Relaxed structures: Pnnm CrB4(100) on Pnna BiTaO4(010)

5 cells of CrB4(100) on 3 of BiTaO4(010), with [010] along [100]; the film is strained by +4.7% and +3.3% in the plane and −1.7% along its normal. The learned potential PET-MAD placed the film on the substrate, for up to three pairs of terminations. DFT then relaxed up to 6 Å on each side of the interface, with the rest of the substrate held and the rest of the film rigid, and the same atoms of each slab alone.

The interface (100 B, 24 Bi, 25 Cr, 96 O and 24 Ta atoms), relaxed in r2SCAN+rVV10:
269
Lattice="0 5.6338 0 -14.8889 0 0 0 0 48" pbc="T T F"
Bi -11.312 4.12 7.001
Bi -6.349 4.12 7.001
Bi -1.386 4.12 7.001
O -10.537 2.3 7.585
O -5.574 2.3 7.585
O -0.611 2.3 7.585
O -14.588 4.998 7.727
O -9.625 4.998 7.727
O -4.662 4.998 7.727
O -12.444 0.697 8.833
O -7.481 0.697 8.833
O -2.518 0.697 8.833
O -12.312 3.676 8.809
O -7.349 3.676 8.809
O -2.386 3.676 8.809
Ta -11.178 1.939 9.386
Ta -6.215 1.939 9.386
Ta -1.252 1.939 9.386
Ta -13.755 4.866 9.47
Ta -8.792 4.866 9.47
Ta -3.829 4.866 9.47
O -9.949 0.692 10.148
O -4.986 0.692 10.148
O -0.023 0.692 10.148
O -14.832 3.455 10.1
O -9.87 3.455 10.1
O -4.907 3.455 10.1
O -12.017 2.343 11.153
O -7.054 2.343 11.153
O -2.091 2.343 11.153
O -12.868 5.131 11.253
O -7.905 5.131 11.253
O -2.942 5.131 11.253
Bi -13.529 1.409 12.35
Bi -8.566 1.409 12.35
Bi -3.603 1.409 12.35
Bi -11.286 4.225 12.35
Bi -6.323 4.225 12.35
Bi -1.36 4.225 12.35
O -11.969 0.492 13.493
O -7.006 0.492 13.493
O -2.043 0.492 13.493
O -12.846 3.309 13.493
O -7.883 3.309 13.493
O -2.92 3.309 13.493
O -14.854 2.023 14.644
O -9.891 2.023 14.644
O -4.928 2.023 14.644
O -9.961 4.84 14.644
O -4.998 4.84 14.644
O -0.035 4.84 14.644
Ta -11.167 0.765 15.289
Ta -6.204 0.765 15.289
Ta -1.241 0.765 15.289
Ta -13.648 3.582 15.289
Ta -8.685 3.582 15.289
Ta -3.722 3.582 15.289
O -12.443 2.023 15.934
O -7.48 2.023 15.934
O -2.517 2.023 15.934
O -12.372 4.84 15.934
O -7.409 4.84 15.934
O -2.446 4.84 15.934
O -10.364 0.492 17.084
O -5.401 0.492 17.084
O -0.438 0.492 17.084
O -14.451 3.309 17.084
O -9.488 3.309 17.084
O -4.525 3.309 17.084
Bi -13.768 1.409 18.228
Bi -8.805 1.409 18.228
Bi -3.842 1.409 18.228
Bi -11.047 4.225 18.228
Bi -6.084 4.225 18.228
Bi -1.121 4.225 18.228
O -10.364 2.325 19.371
O -5.401 2.325 19.371
O -0.438 2.325 19.371
O -14.451 5.142 19.371
O -9.488 5.142 19.371
O -4.525 5.142 19.371
O -12.443 0.793 20.522
O -7.48 0.793 20.522
O -2.517 0.793 20.522
O -12.372 3.61 20.522
O -7.409 3.61 20.522
O -2.446 3.61 20.522
Ta -11.167 2.052 21.167
Ta -6.204 2.052 21.167
Ta -1.241 2.052 21.167
Ta -13.648 4.869 21.167
Ta -8.685 4.869 21.167
Ta -3.722 4.869 21.167
O -14.854 0.793 21.812
O -9.891 0.793 21.812
O -4.928 0.793 21.812
O -9.961 3.61 21.812
O -4.998 3.61 21.812
O -0.035 3.61 21.812
O -11.969 2.325 22.962
O -7.006 2.325 22.962
O -2.043 2.325 22.962
O -12.846 5.142 22.962
O -7.883 5.142 22.962
O -2.92 5.142 22.962
Bi -13.529 1.409 24.106
Bi -8.566 1.409 24.106
Bi -3.603 1.409 24.106
Bi -11.286 4.225 24.106
Bi -6.323 4.225 24.106
Bi -1.36 4.225 24.106
O -6.937 0.556 25.131
O -1.891 0.569 25.143
O -3.042 3.388 25.143
O -8.006 3.377 25.244
O -11.918 0.526 25.285
O -12.886 3.327 25.321
O -4.779 1.799 26.365
O -10.229 4.539 26.432
O -5.386 4.517 26.387
O -0.312 4.506 26.445
O -14.693 1.736 26.685
O -9.807 1.838 26.91
Ta -3.832 3.504 26.946
Ta -6.195 0.669 27.03
Ta -1.326 0.585 27.056
Ta -13.724 3.476 27.082
Ta -8.665 3.546 27.079
Ta -11.174 0.523 27.203
O -2.973 5.128 27.295
O -7.261 2.196 27.525
O -2.349 2.17 27.48
O -7.791 5.176 27.512
O -12.803 5.031 27.657
O -12.336 2.056 27.843
O -5.493 0.428 28.771
O -4.347 3.369 28.873
O -10.589 5.47 28.916
O -1.081 5.585 28.903
O -14.433 3.497 29.081
O -8.815 3.517 29.163
Bi -13.819 1.051 29.332
Bi -3.555 1.025 29.421
Bi -8.638 1.054 29.515
Cr -1.027 4.112 30.444
Cr -10.064 4.12 30.505
Cr -4.326 3.922 30.565
Cr -13.369 3.961 30.612
Cr -7.474 3.973 30.612
B -10.203 2.08 31.471
B -1.274 2.125 31.513
B -13.159 0.191 31.615
B -10.231 0.248 31.602
B -7.264 0.188 31.617
B -4.304 0.204 31.629
B -1.279 0.199 31.638
B -13.164 2.096 31.55
B -7.267 2.089 31.557
B -4.303 2.061 31.571
B -11.681 3.088 31.706
B -2.758 3.083 31.719
B -5.812 3.057 31.756
B -14.693 3.063 31.87
B -8.768 3.066 31.9
B -11.698 4.872 31.907
B -5.792 4.86 31.913
B -2.777 4.859 31.897
B -14.666 4.858 32.02
B -8.759 4.846 32.069
Cr -14.695 1.216 32.894
Cr -11.693 1.233 32.892
Cr -8.733 1.212 32.94
Cr -5.779 1.219 32.925
Cr -2.763 1.226 32.882
B -14.69 3.245 33.724
B -5.768 3.237 33.713
B -2.763 3.243 33.694
B -11.694 3.252 33.678
B -8.748 3.253 33.733
B -14.683 5.01 33.893
B -11.704 5.015 33.855
B -8.745 5.02 33.922
B -5.768 5.005 33.865
B -2.769 5.005 33.858
B -13.185 2.209 34.16
B -10.229 2.21 34.175
B -7.247 2.207 34.176
B -4.271 2.206 34.155
B -1.292 2.201 34.17
B -13.193 0.442 34.411
B -10.23 0.448 34.424
B -7.247 0.446 34.43
B -4.275 0.439 34.412
B -1.29 0.441 34.408
Cr -13.203 4.025 35.211
Cr -10.225 4.025 35.211
Cr -7.248 4.025 35.211
Cr -4.27 4.025 35.211
Cr -1.292 4.025 35.211
B -13.202 1.956 35.991
B -10.224 1.956 35.991
B -7.247 1.956 35.991
B -4.269 1.956 35.991
B -1.291 1.956 35.991
B -13.202 0.191 36.256
B -10.224 0.191 36.256
B -7.247 0.191 36.256
B -4.269 0.191 36.256
B -1.291 0.191 36.256
B -14.691 3.007 36.479
B -11.714 3.007 36.479
B -8.736 3.007 36.479
B -5.758 3.007 36.479
B -2.78 3.007 36.479
B -14.691 4.773 36.743
B -11.713 4.773 36.743
B -8.736 4.773 36.743
B -5.758 4.773 36.743
B -2.78 4.773 36.743
Cr -14.694 1.206 37.516
Cr -11.716 1.206 37.516
Cr -8.738 1.206 37.516
Cr -5.76 1.206 37.516
Cr -2.783 1.206 37.516
B -14.692 3.264 38.295
B -11.714 3.264 38.295
B -8.737 3.264 38.295
B -5.759 3.264 38.295
B -2.781 3.264 38.295
B -14.692 5.061 38.582
B -11.714 5.061 38.582
B -8.737 5.061 38.582
B -5.759 5.061 38.582
B -2.781 5.061 38.582
B -13.202 2.223 38.759
B -10.224 2.223 38.759
B -7.246 2.223 38.759
B -4.268 2.223 38.759
B -1.29 2.223 38.759
B -13.203 0.483 39.073
B -10.225 0.483 39.073
B -7.247 0.483 39.073
B -4.269 0.483 39.073
B -1.292 0.483 39.073
Cr -13.204 3.999 39.887
Cr -10.226 3.999 39.887
Cr -7.248 3.999 39.887
Cr -4.27 3.999 39.887
Cr -1.292 3.999 39.887
B -13.205 1.901 40.63
B -10.228 1.901 40.63
B -7.25 1.901 40.63
B -4.272 1.901 40.63
B -1.294 1.901 40.63
B -14.694 2.816 40.773
B -11.716 2.816 40.773
B -8.738 2.816 40.773
B -5.76 2.816 40.773
B -2.783 2.816 40.773
B -13.205 0.185 40.982
B -10.227 0.185 40.982
B -7.25 0.185 40.982
B -4.272 0.185 40.982
B -1.294 0.185 40.982
B -14.693 4.95 41.001
B -11.716 4.95 41.001
B -8.738 4.95 41.001
B -5.76 4.95 41.001
B -2.782 4.95 41.001

The strained slab of Pnnm CrB4(100) alone (100 B and 25 Cr atoms), relaxed in r2SCAN+rVV10:
125
Lattice="0 5.6338 0 -14.8889 0 0 0 0 24" pbc="T T F"
Cr -13.211 4.062 6.848
Cr -10.233 4.062 6.848
Cr -7.255 4.062 6.848
Cr -4.278 4.062 6.848
Cr -1.3 4.062 6.848
B -13.211 0.285 7.723
B -10.233 0.285 7.723
B -7.256 0.285 7.723
B -4.278 0.285 7.723
B -1.3 0.285 7.723
B -13.211 2.083 7.656
B -10.233 2.083 7.656
B -7.256 2.083 7.656
B -4.278 2.083 7.656
B -1.3 2.083 7.656
B -14.7 3.039 7.872
B -11.722 3.039 7.872
B -8.745 3.039 7.872
B -5.767 3.039 7.872
B -2.789 3.039 7.872
B -14.7 4.931 8.094
B -11.722 4.931 8.094
B -8.745 4.931 8.094
B -5.767 4.931 8.094
B -2.789 4.931 8.094
Cr -14.7 1.249 9.115
Cr -11.722 1.249 9.115
Cr -8.745 1.249 9.115
Cr -5.766 1.249 9.115
Cr -2.789 1.249 9.115
B -14.7 3.245 9.903
B -11.722 3.245 9.903
B -8.744 3.245 9.903
B -5.766 3.245 9.903
B -2.789 3.245 9.903
B -14.7 5.03 10.029
B -11.722 5.03 10.029
B -8.744 5.03 10.029
B -5.766 5.03 10.029
B -2.789 5.03 10.029
B -13.211 2.227 10.329
B -10.233 2.227 10.329
B -7.255 2.227 10.329
B -4.278 2.227 10.329
B -1.3 2.227 10.329
B -13.211 0.457 10.586
B -10.233 0.457 10.586
B -7.255 0.457 10.586
B -4.278 0.457 10.586
B -1.3 0.457 10.586
Cr -13.211 4.045 11.381
Cr -10.233 4.045 11.381
Cr -7.256 4.045 11.381
Cr -4.278 4.045 11.381
Cr -1.3 4.045 11.381
B -13.21 1.976 12.161
B -10.232 1.976 12.161
B -7.255 1.976 12.161
B -4.277 1.976 12.161
B -1.299 1.976 12.161
B -13.21 0.211 12.426
B -10.232 0.211 12.426
B -7.255 0.211 12.426
B -4.277 0.211 12.426
B -1.299 0.211 12.426
B -14.7 3.028 12.649
B -11.722 3.028 12.649
B -8.744 3.028 12.649
B -5.766 3.028 12.649
B -2.788 3.028 12.649
B -14.699 4.793 12.913
B -11.721 4.793 12.913
B -8.744 4.793 12.913
B -5.766 4.793 12.913
B -2.788 4.793 12.913
Cr -14.702 1.226 13.686
Cr -11.724 1.226 13.686
Cr -8.746 1.226 13.686
Cr -5.768 1.226 13.686
Cr -2.791 1.226 13.686
B -14.7 3.284 14.465
B -11.723 3.284 14.465
B -8.745 3.284 14.465
B -5.767 3.284 14.465
B -2.789 3.284 14.465
B -14.7 5.081 14.752
B -11.723 5.081 14.752
B -8.745 5.081 14.752
B -5.767 5.081 14.752
B -2.789 5.081 14.752
B -13.21 2.243 14.929
B -10.232 2.243 14.929
B -7.254 2.243 14.929
B -4.276 2.243 14.929
B -1.299 2.243 14.929
B -13.211 0.503 15.243
B -10.233 0.503 15.243
B -7.255 0.503 15.243
B -4.277 0.503 15.243
B -1.3 0.503 15.243
Cr -13.212 4.02 16.057
Cr -10.234 4.02 16.057
Cr -7.256 4.02 16.057
Cr -4.278 4.02 16.057
Cr -1.3 4.02 16.057
B -13.213 1.921 16.801
B -10.236 1.921 16.801
B -7.258 1.921 16.801
B -4.28 1.921 16.801
B -1.302 1.921 16.801
B -14.702 2.836 16.943
B -11.724 2.836 16.943
B -8.746 2.836 16.943
B -5.768 2.836 16.943
B -2.791 2.836 16.943
B -13.213 0.206 17.152
B -10.236 0.206 17.152
B -7.258 0.206 17.152
B -4.28 0.206 17.152
B -1.302 0.206 17.152
B -14.701 4.97 17.171
B -11.724 4.97 17.171
B -8.746 4.97 17.171
B -5.768 4.97 17.171
B -2.79 4.97 17.171

The interface (100 B, 24 Bi, 25 Cr, 96 O and 24 Ta atoms), relaxed in r2SCAN+rVV10:
269
Lattice="0 5.6338 0 -14.8889 0 0 0 0 48" pbc="T T F"
Bi -11.312 4.12 6.674
Bi -6.349 4.12 6.674
Bi -1.386 4.12 6.674
O -10.537 2.3 7.258
O -5.574 2.3 7.258
O -0.611 2.3 7.258
O -14.588 4.998 7.399
O -9.625 4.998 7.399
O -4.662 4.998 7.399
O -12.444 0.697 8.505
O -7.481 0.697 8.505
O -2.518 0.697 8.505
O -12.312 3.676 8.482
O -7.349 3.676 8.482
O -2.386 3.676 8.482
Ta -11.178 1.939 9.058
Ta -6.215 1.939 9.058
Ta -1.252 1.939 9.058
Ta -13.755 4.866 9.142
Ta -8.792 4.866 9.142
Ta -3.829 4.866 9.142
O -9.949 0.692 9.821
O -4.986 0.692 9.821
O -0.023 0.692 9.821
O -14.832 3.455 9.773
O -9.87 3.455 9.773
O -4.907 3.455 9.773
O -12.017 2.343 10.825
O -7.054 2.343 10.825
O -2.091 2.343 10.825
O -12.868 5.131 10.926
O -7.905 5.131 10.926
O -2.942 5.131 10.926
Bi -13.529 1.409 12.022
Bi -8.566 1.409 12.022
Bi -3.603 1.409 12.022
Bi -11.286 4.225 12.022
Bi -6.323 4.225 12.022
Bi -1.36 4.225 12.022
O -11.969 0.492 13.166
O -7.006 0.492 13.166
O -2.043 0.492 13.166
O -12.846 3.309 13.166
O -7.883 3.309 13.166
O -2.92 3.309 13.166
O -14.854 2.023 14.316
O -9.891 2.023 14.316
O -4.928 2.023 14.316
O -9.961 4.84 14.316
O -4.998 4.84 14.316
O -0.035 4.84 14.316
Ta -11.167 0.765 14.961
Ta -6.204 0.765 14.961
Ta -1.241 0.765 14.961
Ta -13.648 3.582 14.961
Ta -8.685 3.582 14.961
Ta -3.722 3.582 14.961
O -12.443 2.023 15.606
O -7.48 2.023 15.606
O -2.517 2.023 15.606
O -12.372 4.84 15.606
O -7.409 4.84 15.606
O -2.446 4.84 15.606
O -10.364 0.492 16.757
O -5.401 0.492 16.757
O -0.438 0.492 16.757
O -14.451 3.309 16.757
O -9.488 3.309 16.757
O -4.525 3.309 16.757
Bi -13.768 1.409 17.9
Bi -8.805 1.409 17.9
Bi -3.842 1.409 17.9
Bi -11.047 4.225 17.9
Bi -6.084 4.225 17.9
Bi -1.121 4.225 17.9
O -10.364 2.325 19.044
O -5.401 2.325 19.044
O -0.438 2.325 19.044
O -14.451 5.142 19.044
O -9.488 5.142 19.044
O -4.525 5.142 19.044
O -12.443 0.793 20.194
O -7.48 0.793 20.194
O -2.517 0.793 20.194
O -12.372 3.61 20.194
O -7.409 3.61 20.194
O -2.446 3.61 20.194
Ta -11.167 2.052 20.839
Ta -6.204 2.052 20.839
Ta -1.241 2.052 20.839
Ta -13.648 4.869 20.839
Ta -8.685 4.869 20.839
Ta -3.722 4.869 20.839
O -14.854 0.793 21.484
O -9.891 0.793 21.484
O -4.928 0.793 21.484
O -9.961 3.61 21.484
O -4.998 3.61 21.484
O -0.035 3.61 21.484
O -11.969 2.325 22.635
O -7.006 2.325 22.635
O -2.043 2.325 22.635
O -12.846 5.142 22.635
O -7.883 5.142 22.635
O -2.92 5.142 22.635
Bi -13.529 1.409 23.778
Bi -8.566 1.409 23.778
Bi -3.603 1.409 23.778
Bi -11.286 4.225 23.778
Bi -6.323 4.225 23.778
Bi -1.36 4.225 23.778
O -2.031 0.478 24.829
O -12.003 0.469 24.941
O -7.023 0.473 24.923
O -2.934 3.338 24.921
O -12.801 3.321 25.001
O -7.886 3.335 24.995
O -0.028 2.074 25.914
O -0.041 4.833 25.948
O -10.004 2.067 26.086
O -5.024 2.063 26.051
O -5.11 4.748 26.121
O -10.071 4.799 26.144
Ta -1.17 0.696 26.623
Ta -11.145 0.704 26.734
Ta -13.759 3.473 26.737
Ta -3.713 3.452 26.731
Ta -6.1 0.668 26.753
Ta -8.728 3.489 26.778
O -2.54 1.924 27.156
O -2.574 4.924 27.274
O -12.598 1.947 27.369
O -7.558 1.948 27.36
O -12.616 4.906 27.499
O -7.62 4.954 27.459
O -0.442 0.64 28.383
O 0 3.465 28.377
O -10.376 0.647 28.501
O -5.27 0.608 28.461
O -4.107 3.282 28.618
O -9.508 3.389 28.572
Bi -13.39 0.547 29.184
Bi -8.367 0.669 29.179
Bi -3.216 0.449 29.258
B -0.395 3.888 29.615
B -9.464 3.643 29.916
B -3.685 3.55 29.912
B -1.966 4.098 30.427
B -12.428 3.587 30.494
B -6.556 3.608 30.485
B -13.944 4.314 30.655
B -10.933 4.362 30.748
B -8.037 4.354 30.683
B -5.052 4.391 30.761
Cr -10.961 2.348 31.249
Cr -2.219 2.25 31.259
Cr -13.787 2.281 31.313
Cr -7.976 2.312 31.301
Cr -5.102 2.356 31.257
B -13.966 0.102 32.02
B -10.945 0.09 32.005
B -5.04 0.101 32.016
B -2.039 0.129 32.02
B -8.011 0.109 32.071
B -2.054 4.009 32.218
B -0.567 1.143 32.266
B -12.452 1.118 32.41
B -9.481 1.142 32.408
B -6.528 1.131 32.412
B -3.559 1.142 32.405
B -13.956 3.996 32.365
B -8.01 4.019 32.393
B -10.957 3.979 32.452
B -5.039 3.986 32.452
B -0.571 2.911 32.739
B -12.449 2.911 32.837
B -9.475 2.915 32.822
B -6.525 2.917 32.84
B -3.544 2.937 32.788
Cr -12.454 5.033 33.632
Cr -9.491 5.042 33.633
Cr -6.523 5.039 33.64
Cr -3.543 5.038 33.607
Cr -0.566 5.035 33.581
B -12.458 1.469 34.336
B -9.494 1.478 34.328
B -6.516 1.476 34.331
B -3.548 1.464 34.337
B -0.565 1.474 34.308
B -12.47 3.221 34.646
B -9.493 3.222 34.637
B -6.518 3.223 34.648
B -3.534 3.218 34.615
B -0.569 3.217 34.58
B -13.973 0.42 34.821
B -10.981 0.418 34.842
B -8.006 0.421 34.847
B -5.027 0.417 34.838
B -2.042 0.418 34.817
B -13.96 4.285 35.125
B -10.982 4.285 35.125
B -8.004 4.285 35.125
B -5.027 4.285 35.125
B -2.049 4.285 35.125
Cr -13.961 2.215 35.904
Cr -10.983 2.215 35.904
Cr -8.005 2.215 35.904
Cr -5.028 2.215 35.904
Cr -2.05 2.215 35.904
B -13.96 0.146 36.684
B -10.982 0.146 36.684
B -8.004 0.146 36.684
B -5.027 0.146 36.684
B -2.049 0.146 36.684
B -13.96 4.014 36.949
B -10.982 4.014 36.949
B -8.004 4.014 36.949
B -5.027 4.014 36.949
B -2.049 4.014 36.949
B -12.471 1.214 37.159
B -9.493 1.214 37.159
B -6.515 1.214 37.159
B -3.537 1.214 37.159
B -0.56 1.214 37.159
B -12.471 2.963 37.48
B -9.493 2.963 37.48
B -6.515 2.963 37.48
B -3.538 2.963 37.48
B -0.56 2.963 37.48
Cr -12.474 5.034 38.161
Cr -9.496 5.034 38.161
Cr -6.518 5.034 38.161
Cr -3.54 5.034 38.161
Cr -0.562 5.034 38.161
B -12.473 1.527 38.976
B -9.495 1.527 38.976
B -6.517 1.527 38.976
B -3.539 1.527 38.976
B -0.562 1.527 38.976
B -13.959 0.444 39.382
B -10.981 0.444 39.382
B -8.004 0.444 39.382
B -5.026 0.444 39.382
B -2.048 0.444 39.382
B -12.472 3.332 39.412
B -9.494 3.332 39.412
B -6.516 3.332 39.412
B -3.538 3.332 39.412
B -0.56 3.332 39.412
B -13.96 4.337 39.848
B -10.982 4.337 39.848
B -8.005 4.337 39.848
B -5.027 4.337 39.848
B -2.049 4.337 39.848
Cr -13.962 2.143 40.559
Cr -10.984 2.143 40.559
Cr -8.006 2.143 40.559
Cr -5.028 2.143 40.559
Cr -2.051 2.143 40.559
B -13.962 0.053 41.105
B -10.984 0.053 41.105
B -8.006 0.053 41.105
B -5.028 0.053 41.105
B -2.05 0.053 41.105
B -12.472 0.853 41.333
B -9.494 0.853 41.333
B -6.516 0.853 41.333
B -3.538 0.853 41.333
B -0.56 0.853 41.333

The strained slab of Pnnm CrB4(100) alone (100 B and 25 Cr atoms), relaxed in r2SCAN+rVV10:
125
Lattice="0 5.6338 0 -14.8889 0 0 0 0 24" pbc="T T F"
B -12.526 3.644 6.592
B -9.548 3.644 6.592
B -6.571 3.645 6.592
B -3.593 3.645 6.592
B -0.615 3.644 6.592
B -14.015 4.391 6.785
B -11.037 4.391 6.785
B -8.059 4.391 6.785
B -5.082 4.391 6.785
B -2.104 4.391 6.785
Cr -14.015 2.337 7.353
Cr -11.037 2.337 7.353
Cr -8.059 2.337 7.353
Cr -5.082 2.337 7.353
Cr -2.104 2.337 7.353
B -14.015 0.127 8.104
B -11.037 0.127 8.104
B -8.059 0.127 8.104
B -5.082 0.127 8.104
B -2.104 0.127 8.104
B -12.526 1.129 8.49
B -9.548 1.129 8.49
B -6.57 1.129 8.49
B -3.593 1.129 8.49
B -0.615 1.129 8.49
B -14.015 4.007 8.527
B -11.037 4.007 8.527
B -8.059 4.007 8.527
B -5.082 4.007 8.527
B -2.104 4.007 8.527
B -12.526 2.903 8.921
B -9.548 2.903 8.921
B -6.57 2.903 8.921
B -3.593 2.903 8.921
B -0.615 2.903 8.921
Cr -12.526 5.036 9.7
Cr -9.548 5.036 9.7
Cr -6.571 5.036 9.7
Cr -3.593 5.036 9.7
Cr -0.615 5.036 9.7
B -12.526 1.481 10.423
B -9.548 1.481 10.423
B -6.571 1.481 10.423
B -3.593 1.481 10.423
B -0.615 1.481 10.423
B -12.526 3.23 10.743
B -9.548 3.23 10.743
B -6.57 3.23 10.743
B -3.592 3.23 10.743
B -0.615 3.23 10.743
B -14.015 0.422 10.943
B -11.037 0.422 10.943
B -8.059 0.422 10.943
B -5.082 0.422 10.943
B -2.104 0.422 10.943
B -14.014 4.292 11.22
B -11.037 4.292 11.22
B -8.059 4.292 11.22
B -5.081 4.292 11.22
B -2.103 4.292 11.22
Cr -14.015 2.221 11.999
Cr -11.038 2.221 11.999
Cr -8.06 2.221 11.999
Cr -5.082 2.221 11.999
Cr -2.104 2.221 11.999
B -14.014 0.152 12.779
B -11.037 0.152 12.779
B -8.059 0.152 12.779
B -5.081 0.152 12.779
B -2.103 0.152 12.779
B -14.014 4.021 13.044
B -11.037 4.021 13.044
B -8.059 4.021 13.044
B -5.081 4.021 13.044
B -2.103 4.021 13.044
B -12.525 1.22 13.254
B -9.547 1.22 13.254
B -6.57 1.22 13.254
B -3.592 1.22 13.254
B -0.614 1.22 13.254
B -12.525 2.969 13.575
B -9.548 2.969 13.575
B -6.57 2.969 13.575
B -3.592 2.969 13.575
B -0.614 2.969 13.575
Cr -12.528 5.04 14.256
Cr -9.55 5.04 14.256
Cr -6.572 5.04 14.256
Cr -3.595 5.04 14.256
Cr -0.617 5.04 14.256
B -12.527 1.534 15.071
B -9.55 1.534 15.071
B -6.572 1.534 15.071
B -3.594 1.534 15.071
B -0.616 1.534 15.071
B -14.014 0.451 15.477
B -11.036 0.451 15.477
B -8.058 0.451 15.477
B -5.08 0.451 15.477
B -2.102 0.451 15.477
B -12.526 3.339 15.507
B -9.548 3.339 15.507
B -6.57 3.339 15.507
B -3.593 3.339 15.507
B -0.615 3.339 15.507
B -14.015 4.343 15.944
B -11.037 4.343 15.944
B -8.059 4.343 15.944
B -5.081 4.343 15.944
B -2.104 4.343 15.944
Cr -14.016 2.15 16.654
Cr -11.038 2.15 16.654
Cr -8.061 2.15 16.654
Cr -5.083 2.15 16.654
Cr -2.105 2.15 16.654
B -14.016 0.059 17.201
B -11.038 0.059 17.201
B -8.061 0.059 17.201
B -5.083 0.059 17.201
B -2.105 0.059 17.201
B -12.526 0.859 17.428
B -9.548 0.859 17.428
B -6.571 0.859 17.428
B -3.593 0.859 17.428
B -0.615 0.859 17.428
